Relaxed structures from a DFT study of Hf on Al's site at the 1/2⟨110⟩ edge dislocation in Al (Fm-3m)

They can include metastable forms and reference structures, such as a clean host or a free molecule. Learned potentials proposed many of the starting structures, and made any amorphous part.

The defect in the dipole's cell (Al743Hf), relaxed in PBEsol with the first 506 atoms held:
744
Lattice="44.2214 0 0 0.0733 27.8419 2.4589 0 0 9.8355" pbc="T T T"
Al 5.705 1.381 0.748
Al 17.616 1.38 0.744
Al 8.663 1.494 0.717
Al 11.652 1.538 0.703
Al 14.649 1.497 0.713
Al 41.128 0.952 0.814
Al 44.054 1.094 0.795
Al 2.763 1.239 0.775
Al 20.571 1.227 0.774
Al 29.549 7.71 0.784
Al 32.38 7.662 0.786
Al 35.214 7.672 0.785
Al 38.047 7.735 0.78
Al 26.724 7.805 0.781
Al 40.875 7.838 0.775
Al 23.913 7.932 0.781
Al 43.688 7.966 0.775
Al 2.254 8.104 0.787
Al 21.132 8.079 0.795
Al 18.395 8.247 0.841
Al 4.997 8.258 0.827
Al 7.69 8.405 0.917
Al 15.707 8.394 0.939
Al 10.361 8.413 1.019
Al 13.035 8.398 1.031
Al 7.086 3.719 1.524
Al 16.238 3.718 1.517
Al 10.112 3.793 1.476
Al 13.195 3.79 1.47
Al 39.597 3.172 1.621
Al 42.499 3.298 1.605
Al 1.188 3.435 1.587
Al 22.164 3.411 1.589
Al 4.118 3.578 1.564
Al 19.221 3.568 1.561
Al 30.992 10.008 1.591
Al 33.796 9.988 1.591
Al 36.602 10.023 1.591
Al 28.193 10.083 1.593
Al 39.405 10.11 1.591
Al 25.406 10.202 1.598
Al 42.198 10.234 1.595
Al 0.751 10.38 1.605
Al 22.637 10.352 1.61
Al 3.505 10.539 1.625
Al 19.889 10.521 1.634
Al 41.995 17.297 1.618
Al 0.529 17.454 1.637
Al 3.306 17.599 1.646
Al 20.097 17.596 1.641
Al 6.101 17.719 1.649
Al 17.312 17.719 1.646
Al 8.904 17.8 1.65
Al 11.71 17.828 1.65
Al 14.514 17.8 1.649
Al 6.241 10.697 1.658
Al 17.155 10.689 1.668
Al 8.977 10.79 1.696
Al 11.7 10.8 1.716
Al 14.421 10.78 1.704
Al 11.655 6.036 2.095
Al 8.524 6.027 2.199
Al 14.783 6.018 2.173
Al 5.454 5.922 2.335
Al 17.883 5.912 2.322
Al 32.364 5.342 2.441
Al 29.497 5.393 2.436
Al 35.23 5.352 2.439
Al 38.097 5.42 2.431
Al 26.625 5.492 2.425
Al 40.967 5.527 2.42
Al 23.745 5.62 2.411
Al 43.842 5.652 2.407
Al 2.512 5.784 2.388
Al 20.845 5.761 2.386
Al 37.968 12.394 2.403
Al 40.745 12.508 2.413
Al 43.51 12.657 2.426
Al 2.047 12.819 2.445
Al 21.346 12.799 2.448
Al 1.468 26.739 2.443
Al 4.394 26.88 2.424
Al 19.069 26.879 2.423
Al 7.321 27.003 2.404
Al 16.133 27.007 2.401
Al 4.802 12.976 2.467
Al 18.598 12.964 2.473
Al 7.563 13.094 2.491
Al 10.326 13.146 2.512
Al 13.083 13.143 2.515
Al 15.841 13.085 2.497
Al 43.249 19.729 2.456
Al 1.818 19.867 2.466
Al 4.633 19.992 2.464
Al 18.784 19.995 2.46
Al 7.463 20.091 2.46
Al 10.297 20.148 2.455
Al 13.13 20.15 2.454
Al 15.961 20.096 2.456
Al 42.76 26.595 2.463
Al 1.297 1.166 3.244
Al 4.233 1.311 3.221
Al 19.095 1.305 3.219
Al 7.181 1.444 3.191
Al 16.135 1.446 3.186
Al 10.153 1.526 3.166
Al 13.155 1.528 3.164
Al 30.964 7.679 3.245
Al 33.797 7.66 3.245
Al 36.631 7.697 3.241
Al 28.135 7.753 3.241
Al 39.463 7.782 3.236
Al 25.316 7.866 3.239
Al 42.284 7.9 3.233
Al 0.865 8.034 3.237
Al 22.517 8.003 3.244
Al 42.077 14.936 3.246
Al 39.665 0.886 3.283
Al 42.591 1.023 3.263
Al 3.632 8.179 3.261
Al 19.757 8.16 3.271
Al 6.349 8.34 3.325
Al 17.047 8.333 3.343
Al 0.611 15.098 3.266
Al 20.027 15.244 3.281
Al 3.373 15.255 3.282
Al 6.145 15.385 3.292
Al 17.263 15.379 3.293
Al 8.927 15.467 3.3
Al 11.709 15.494 3.305
Al 14.488 15.464 3.302
Al 0.233 22.114 3.297
Al 3.112 22.243 3.283
Al 5.983 22.359 3.272
Al 8.851 22.444 3.263
Al 14.583 22.448 3.261
Al 17.453 22.364 3.269
Al 11.717 22.477 3.258
Al 9.027 8.428 3.433
Al 11.697 8.394 3.499
Al 14.37 8.41 3.452
Al 11.652 3.796 3.923
Al 2.65 3.506 4.036
Al 20.697 3.488 4.035
Al 17.735 3.647 4
Al 5.596 3.651 4.005
Al 8.59 3.769 3.958
Al 14.726 3.768 3.95
Al 32.394 9.991 4.05
Al 35.199 9.999 4.049
Al 38.005 10.061 4.05
Al 38.147 3.118 4.088
Al 41.047 3.233 4.072
Al 23.627 3.337 4.059
Al 43.952 3.366 4.055
Al 29.592 10.04 4.051
Al 26.798 10.138 4.054
Al 40.803 10.168 4.051
Al 24.019 10.274 4.062
Al 43.587 10.305 4.057
Al 21.261 10.434 4.079
Al 2.13 10.458 4.072
Al 4.874 10.62 4.099
Al 18.521 10.609 4.109
Al 15.787 10.747 4.146
Al 7.609 10.757 4.136
Al 43.371 17.377 4.088
Al 1.915 17.529 4.102
Al 4.702 17.663 4.107
Al 18.706 17.662 4.103
Al 7.502 17.765 4.108
Al 10.307 17.821 4.109
Al 13.113 17.821 4.108
Al 15.914 17.766 4.107
Al 42.873 24.327 4.119
Al 1.567 24.467 4.101
Al 4.472 24.598 4.084
Al 18.979 24.6 4.082
Al 7.372 24.71 4.068
Al 16.072 24.715 4.065
Al 10.271 24.779 4.057
Al 13.17 24.782 4.056
Al 10.341 10.801 4.169
Al 13.059 10.794 4.173
Al 10.096 6.039 4.586
Al 13.213 6.032 4.57
Al 6.968 5.985 4.738
Al 16.353 5.978 4.715
Al 19.376 5.836 4.822
Al 3.973 5.853 4.828
Al 11.724 27.094 4.846
Al 33.797 5.339 4.899
Al 28.062 5.438 4.89
Al 30.931 5.361 4.898
Al 36.663 5.38 4.894
Al 39.532 5.47 4.885
Al 25.187 5.554 4.878
Al 42.403 5.588 4.873
Al 1.063 5.718 4.858
Al 22.299 5.689 4.859
Al 39.358 12.445 4.867
Al 42.129 12.58 4.878
Al 0.669 12.738 4.894
Al 22.72 12.714 4.894
Al 3.424 12.899 4.914
Al 19.973 12.884 4.919
Al 6.181 13.042 4.938
Al 17.221 13.032 4.944
Al 0.419 19.799 4.922
Al 3.223 19.931 4.925
Al 6.047 20.046 4.921
Al 17.374 20.05 4.917
Al 8.88 20.126 4.916
Al 14.546 20.129 4.914
Al 11.713 20.156 4.913
Al 41.292 26.522 4.933
Al 44.226 26.667 4.911
Al 2.931 26.811 4.892
Al 20.538 26.804 4.893
Al 5.857 26.946 4.872
Al 17.601 26.947 4.871
Al 8.787 27.05 4.854
Al 14.664 27.054 4.852
Al 8.945 13.128 4.961
Al 14.462 13.121 4.967
Al 11.705 13.151 4.976
Al 8.663 1.494 5.635
Al 11.652 1.538 5.621
Al 14.649 1.497 5.631
Al 41.128 0.952 5.732
Al 44.054 1.094 5.713
Al 2.763 1.239 5.692
Al 20.571 1.227 5.692
Al 5.705 1.381 5.666
Al 17.616 1.38 5.662
Al 29.549 7.71 5.702
Al 32.38 7.662 5.704
Al 35.214 7.672 5.702
Al 38.047 7.735 5.698
Al 26.724 7.805 5.698
Al 40.875 7.838 5.693
Al 23.913 7.932 5.698
Al 43.688 7.966 5.693
Al 2.254 8.104 5.704
Al 21.132 8.079 5.712
Al 4.997 8.258 5.745
Al 40.7 14.858 5.694
Al 43.454 15.017 5.716
Al 1.99 15.178 5.734
Al 21.405 15.164 5.73
Al 4.758 15.325 5.746
Al 18.647 15.317 5.747
Al 1.674 22.179 5.749
Al 4.548 22.304 5.736
Al 18.89 22.308 5.734
Al 7.418 22.407 5.726
Al 16.018 22.412 5.723
Al 10.284 22.468 5.719
Al 13.15 22.47 5.718
Al 18.395 8.247 5.759
Al 7.69 8.405 5.835
Al 7.536 15.433 5.756
Al 15.876 15.428 5.757
Al 10.318 15.488 5.762
Al 13.099 15.486 5.763
Al 43.008 22.048 5.767
Al 10.361 8.413 5.937
Al 13.035 8.397 5.948
Al 15.707 8.394 5.856
Al 7.086 3.719 6.442
Al 16.238 3.718 6.435
Al 10.112 3.792 6.393
Al 13.195 3.789 6.388
Al 39.597 3.172 6.539
Al 42.499 3.298 6.522
Al 1.188 3.435 6.505
Al 22.164 3.411 6.507
Al 4.118 3.578 6.481
Al 19.221 3.568 6.479
Al 30.992 10.008 6.509
Al 33.796 9.988 6.508
Al 36.602 10.023 6.508
Al 28.193 10.083 6.511
Al 39.405 10.11 6.509
Al 25.406 10.202 6.516
Al 42.198 10.234 6.512
Al 0.751 10.38 6.522
Al 22.637 10.352 6.528
Al 3.505 10.539 6.543
Al 41.995 17.297 6.536
Al 5.922 24.658 6.534
Al 17.525 24.662 6.532
Al 8.822 24.752 6.52
Al 11.72 24.79 6.514
Al 14.621 24.756 6.518
Al 19.889 10.521 6.552
Al 6.241 10.697 6.576
Al 17.155 10.689 6.586
Al 8.977 10.79 6.614
Al 11.7 10.8 6.634
Al 14.421 10.78 6.622
Al 0.529 17.454 6.555
Al 3.306 17.599 6.564
Al 20.097 17.596 6.559
Al 6.101 17.719 6.567
Al 17.312 17.719 6.564
Al 8.904 17.8 6.567
Al 11.71 17.828 6.567
Al 14.514 17.8 6.566
Al 0.112 24.398 6.568
Al 3.02 24.534 6.551
Al 11.655 6.036 7.013
Al 8.525 6.027 7.116
Al 14.782 6.018 7.09
Al 17.883 5.912 7.24
Al 38.097 5.42 7.349
Al 26.625 5.492 7.343
Al 40.967 5.527 7.338
Al 23.745 5.62 7.328
Al 43.842 5.652 7.325
Al 2.512 5.784 7.306
Al 20.845 5.761 7.304
Al 5.454 5.922 7.253
Al 37.968 12.394 7.321
Al 40.745 12.508 7.331
Al 43.51 12.657 7.344
Al 4.394 26.88 7.342
Al 19.069 26.879 7.341
Al 7.321 27.003 7.321
Al 16.133 27.007 7.319
Al 10.255 27.081 7.307
Al 13.195 27.084 7.307
Al 32.364 5.342 7.358
Al 29.497 5.393 7.354
Al 35.23 5.352 7.356
Al 2.047 12.819 7.362
Al 21.346 12.799 7.365
Al 4.802 12.976 7.385
Al 18.598 12.964 7.391
Al 7.563 13.094 7.408
Al 10.326 13.146 7.43
Al 13.083 13.143 7.433
Al 15.841 13.085 7.415
Al 43.249 19.729 7.374
Al 1.818 19.867 7.383
Al 4.633 19.992 7.382
Al 18.784 19.995 7.377
Al 7.463 20.091 7.377
Al 10.297 20.148 7.373
Al 13.13 20.15 7.372
Al 15.961 20.096 7.374
Al 42.76 26.595 7.38
Al 1.468 26.739 7.361
Al 4.233 1.311 8.139
Al 19.095 1.305 8.136
Al 7.181 1.444 8.108
Al 16.135 1.446 8.104
Al 10.153 1.526 8.083
Al 13.154 1.528 8.081
Al 39.665 0.886 8.2
Al 42.591 1.023 8.18
Al 1.297 1.166 8.161
Al 30.964 7.68 8.162
Al 33.797 7.66 8.162
Al 36.631 7.697 8.159
Al 28.135 7.753 8.158
Al 39.463 7.782 8.153
Al 25.316 7.866 8.156
Al 42.284 7.9 8.15
Al 0.865 8.034 8.155
Al 22.518 8.003 8.161
Al 3.632 8.179 8.178
Al 19.757 8.159 8.188
Al 6.349 8.34 8.242
Al 42.077 14.936 8.164
Al 0.611 15.098 8.184
Al 20.027 15.244 8.198
Al 3.373 15.255 8.199
Al 6.145 15.385 8.21
Al 17.263 15.379 8.211
Al 8.927 15.467 8.218
Al 11.709 15.494 8.223
Al 14.488 15.464 8.22
Al 0.233 22.114 8.215
Al 3.112 22.243 8.201
Al 5.983 22.359 8.19
Al 8.851 22.444 8.18
Al 14.583 22.448 8.178
Al 17.453 22.364 8.187
Al 11.717 22.477 8.176
Al 17.047 8.334 8.26
Al 9.026 8.428 8.35
Al 11.697 8.394 8.416
Al 14.37 8.41 8.369
Al 11.652 3.796 8.841
Al 17.735 3.647 8.917
Al 5.597 3.651 8.922
Al 8.59 3.769 8.875
Al 14.726 3.768 8.867
Al 38.147 3.118 9.005
Al 41.047 3.233 8.989
Al 23.627 3.337 8.976
Al 43.952 3.366 8.972
Al 2.649 3.506 8.953
Al 20.697 3.488 8.953
Al 29.592 10.04 8.968
Al 32.394 9.991 8.967
Al 35.199 9.999 8.967
Al 26.798 10.138 8.971
Al 38.005 10.061 8.967
Al 40.803 10.168 8.969
Al 24.019 10.274 8.979
Al 43.587 10.305 8.975
Al 21.261 10.434 8.996
Al 2.13 10.458 8.99
Al 4.874 10.62 9.017
Al 18.522 10.609 9.026
Al 43.371 17.377 9.005
Al 1.915 17.529 9.019
Al 4.702 17.663 9.024
Al 18.706 17.662 9.021
Al 7.502 17.765 9.025
Al 10.307 17.821 9.026
Al 13.113 17.821 9.025
Al 15.914 17.766 9.024
Al 42.874 24.327 9.037
Al 1.567 24.467 9.018
Al 4.472 24.598 9.001
Al 18.979 24.6 8.999
Al 7.372 24.71 8.985
Al 16.072 24.715 8.983
Al 10.271 24.779 8.975
Al 13.17 24.782 8.974
Al 15.787 10.747 9.063
Al 7.609 10.757 9.053
Al 10.341 10.801 9.086
Al 13.059 10.794 9.09
Al 10.095 6.039 9.503
Al 13.213 6.032 9.488
Al 16.352 5.978 9.631
Al 19.376 5.836 9.739
Al 3.973 5.853 9.745
Al 6.968 5.985 9.654
Al 33.797 5.339 9.816
Al 28.062 5.438 9.807
Al 30.931 5.361 9.815
Al 36.663 5.38 9.811
Al 39.532 5.47 9.802
Al 25.187 5.554 9.795
Al 42.403 5.588 9.79
Al 1.063 5.718 9.775
Al 22.299 5.689 9.777
Al 39.358 12.445 9.784
Al 42.129 12.58 9.795
Al 0.669 12.738 9.811
Al 22.72 12.714 9.812
Al 3.424 12.899 9.832
Al 19.973 12.884 9.837
Al 0.419 19.799 9.839
Al 3.223 19.932 9.842
Al 6.047 20.046 9.838
Al 17.374 20.05 9.834
Al 8.88 20.126 9.833
Al 14.546 20.129 9.831
Al 11.713 20.156 9.83
Al 44.226 26.667 9.828
Al 2.931 26.811 9.81
Al 20.538 26.804 9.81
Al 5.857 26.946 9.79
Al 17.601 26.948 9.788
Al 8.787 27.05 9.771
Al 11.724 27.094 9.764
Al 14.664 27.054 9.77
Al 6.181 13.042 9.855
Al 17.221 13.032 9.861
Al 8.945 13.128 9.878
Al 14.462 13.122 9.884
Al 11.705 13.151 9.893
Al 41.292 26.522 9.85
Al 40.7 14.858 10.611
Al 43.454 15.017 10.633
Al 21.405 15.164 10.648
Al 7.418 22.407 10.643
Al 16.018 22.412 10.64
Al 10.284 22.468 10.636
Al 13.15 22.47 10.635
Al 1.99 15.178 10.651
Al 4.758 15.325 10.664
Al 18.647 15.317 10.664
Al 7.536 15.433 10.673
Al 15.876 15.428 10.674
Al 10.318 15.488 10.68
Al 13.099 15.486 10.681
Al 43.008 22.048 10.684
Al 1.674 22.179 10.666
Al 4.548 22.304 10.654
Al 18.89 22.308 10.651
Al 17.525 24.662 11.449
Al 8.822 24.751 11.437
Al 11.72 24.79 11.431
Al 14.621 24.756 11.435
Al 0.112 24.398 11.485
Al 3.02 24.534 11.468
Al 5.922 24.658 11.452
Al 10.255 27.081 12.225
Al 13.195 27.084 12.224
Al 35.265 0.737 0.849
Al 29.383 0.803 0.849
Al 38.197 0.819 0.834
Al 26.451 0.923 0.823
Al 23.513 1.069 0.799
Al 32.33 0.73 0.86
Al 31.082 17.004 1.543
Al 33.793 17.032 1.516
Al 36.518 17.041 1.535
Al 33.801 3.031 1.644
Al 27.992 3.146 1.629
Al 30.898 3.057 1.641
Al 36.698 3.071 1.636
Al 25.083 3.268 1.611
Al 28.344 17.12 1.567
Al 39.259 17.134 1.58
Al 25.611 17.272 1.61
Al 22.868 17.445 1.631
Al 32.422 19.449 2.172
Al 35.113 19.435 2.179
Al 37.8 19.428 2.311
Al 32.407 12.322 2.395
Al 35.189 12.331 2.394
Al 29.628 12.375 2.401
Al 26.853 12.478 2.411
Al 24.096 12.632 2.425
Al 29.759 19.346 2.379
Al 27.081 19.534 2.42
Al 40.5 19.578 2.412
Al 22.004 26.728 2.446
Al 24.37 19.719 2.455
Al 21.595 19.867 2.461
Al 33.866 26.275 2.536
Al 36.849 26.319 2.519
Al 27.903 26.424 2.504
Al 39.818 26.451 2.486
Al 24.952 26.569 2.476
Al 30.869 26.329 2.553
Al 22.043 1.147 3.246
Al 31.042 14.677 3.195
Al 33.801 14.662 3.179
Al 36.557 14.702 3.192
Al 28.281 14.76 3.214
Al 39.32 14.79 3.221
Al 25.528 14.911 3.237
Al 33.797 0.728 3.314
Al 30.855 0.765 3.319
Al 36.734 0.773 3.301
Al 27.919 0.862 3.295
Al 24.981 0.996 3.269
Al 22.781 15.08 3.262
Al 26.151 21.957 3.346
Al 41.543 21.981 3.321
Al 23.218 22.111 3.31
Al 20.33 22.243 3.283
Al 38.551 21.844 3.408
Al 29.167 21.817 3.491
Al 35.382 21.794 3.528
Al 32.252 21.788 3.61
Al 29.711 17.024 4.019
Al 32.439 17.008 3.978
Al 35.149 17.036 3.974
Al 37.883 17.08 4.014
Al 32.349 3.033 4.104
Al 35.25 3.042 4.101
Al 29.446 3.093 4.096
Al 26.538 3.203 4.079
Al 26.974 17.179 4.058
Al 40.622 17.216 4.06
Al 24.237 17.357 4.085
Al 21.483 17.523 4.095
Al 39.927 24.181 4.148
Al 24.837 24.302 4.123
Al 21.892 24.46 4.105
Al 33.829 24.02 4.241
Al 36.911 24.043 4.174
Al 27.802 24.16 4.181
Al 30.785 24.063 4.251
Al 33.781 19.449 4.611
Al 31.123 19.357 4.741
Al 36.456 19.413 4.692
Al 28.435 19.453 4.832
Al 39.143 19.496 4.824
Al 31.017 12.341 4.858
Al 33.796 12.32 4.851
Al 28.239 12.42 4.866
Al 36.58 12.356 4.856
Al 25.473 12.552 4.877
Al 25.739 19.632 4.91
Al 41.868 19.656 4.898
Al 22.988 19.794 4.921
Al 20.192 19.933 4.921
Al 26.425 26.497 4.944
Al 23.476 26.647 4.917
Al 32.363 26.3 5.015
Al 35.365 26.288 4.983
Al 29.382 26.378 4.999
Al 38.337 26.378 4.96
Al 32.424 14.662 5.64
Al 35.181 14.671 5.637
Al 26.447 0.928 5.742
Al 23.512 1.071 5.718
Al 29.66 14.707 5.667
Al 37.94 14.735 5.663
Al 26.904 14.829 5.687
Al 24.157 14.997 5.713
Al 32.324 0.734 5.777
Al 35.268 0.741 5.77
Al 29.388 0.804 5.768
Al 38.199 0.824 5.752
Al 40.069 21.909 5.809
Al 24.676 22.039 5.787
Al 21.768 22.177 5.753
Al 36.992 21.795 5.936
Al 27.627 21.892 5.851
Al 30.727 21.795 5.983
Al 33.868 21.782 6.05
Al 31.083 17.004 6.443
Al 33.806 17.006 6.435
Al 27.994 3.142 6.548
Al 25.082 3.269 6.531
Al 36.521 17.038 6.451
Al 28.348 17.102 6.495
Al 39.257 17.135 6.495
Al 25.614 17.28 6.533
Al 22.865 17.447 6.55
Al 33.798 3.027 6.563
Al 30.898 3.054 6.561
Al 36.697 3.072 6.555
Al 38.43 24.106 6.621
Al 26.292 24.237 6.601
Al 41.406 24.254 6.59
Al 23.356 24.384 6.574
Al 20.432 24.531 6.553
Al 32.325 24.034 6.719
Al 35.413 24.026 6.667
Al 29.276 24.108 6.681
Al 32.491 19.39 7.097
Al 35.159 19.41 7.104
Al 29.802 19.391 7.199
Al 37.82 19.422 7.224
Al 32.405 12.319 7.312
Al 35.188 12.329 7.31
Al 29.627 12.369 7.32
Al 26.854 12.482 7.33
Al 24.096 12.633 7.343
Al 40.507 19.577 7.33
Al 27.136 19.565 7.36
Al 24.393 19.724 7.383
Al 21.599 19.864 7.38
Al 36.863 26.333 7.432
Al 27.889 26.44 7.425
Al 39.818 26.448 7.405
Al 24.94 26.578 7.386
Al 22.003 26.727 7.365
Al 30.87 26.322 7.462
Al 33.878 26.293 7.454
Al 33.806 14.648 8.092
Al 31.042 14.675 8.114
Al 36.563 14.691 8.109
Al 28.279 14.76 8.136
Al 39.323 14.787 8.137
Al 33.796 0.72 8.236
Al 30.855 0.751 8.232
Al 36.735 0.773 8.222
Al 27.919 0.854 8.216
Al 24.981 0.996 8.19
Al 22.041 1.148 8.164
Al 25.532 14.919 8.159
Al 22.783 15.086 8.18
Al 41.545 21.981 8.242
Al 23.218 22.106 8.22
Al 20.332 22.243 8.202
Al 29.186 21.846 8.347
Al 38.56 21.841 8.313
Al 26.17 21.977 8.289
Al 32.291 21.766 8.463
Al 35.388 21.774 8.496
Al 32.458 16.979 8.894
Al 35.17 17.008 8.9
Al 29.709 17.056 8.925
Al 37.896 17.068 8.935
Al 32.348 3.028 9.024
Al 35.248 3.041 9.018
Al 29.447 3.088 9.017
Al 26.54 3.201 8.997
Al 26.985 17.199 8.976
Al 40.628 17.212 8.977
Al 24.246 17.37 9
Al 21.486 17.522 9.015
Al 24.815 24.315 9.047
Al 21.893 24.457 9.021
Al 33.882 24.04 9.128
Al 36.93 24.049 9.106
Al 27.762 24.176 9.079
Al 39.925 24.179 9.061
Al 30.796 24.036 9.16
Al 31.18 19.298 9.538
Al 33.841 19.401 9.537
Al 36.493 19.396 9.622
Al 39.159 19.491 9.748
Al 31.016 12.345 9.777
Al 33.797 12.317 9.771
Al 28.241 12.418 9.784
Al 36.579 12.357 9.774
Al 25.473 12.555 9.793
Al 28.539 19.533 9.778
Al 25.794 19.652 9.822
Al 41.873 19.657 9.816
Al 23 19.791 9.835
Al 20.198 19.932 9.839
Al 23.476 26.65 9.837
Al 32.367 26.287 9.913
Al 35.376 26.296 9.906
Al 29.379 26.36 9.895
Al 38.337 26.381 9.879
Al 26.412 26.504 9.865
Al 29.659 14.724 10.581
Al 32.426 14.668 10.563
Al 35.179 14.675 10.561
Al 37.94 14.736 10.585
Al 26.903 14.832 10.602
Al 24.154 14.995 10.625
Al 40.066 21.912 10.728
Al 24.664 22.036 10.697
Al 21.774 22.176 10.67
Al 27.684 21.915 10.799
Hf 30.713 21.691 10.899
Al 33.771 21.79 10.93
Al 37.022 21.801 10.852
Al 38.438 24.115 11.546
Al 26.309 24.229 11.519
Al 41.401 24.254 11.506
Al 23.353 24.387 11.496
Al 20.436 24.531 11.468
Al 32.295 24.042 11.614
Al 35.371 24.004 11.574
Al 29.295 24.103 11.583
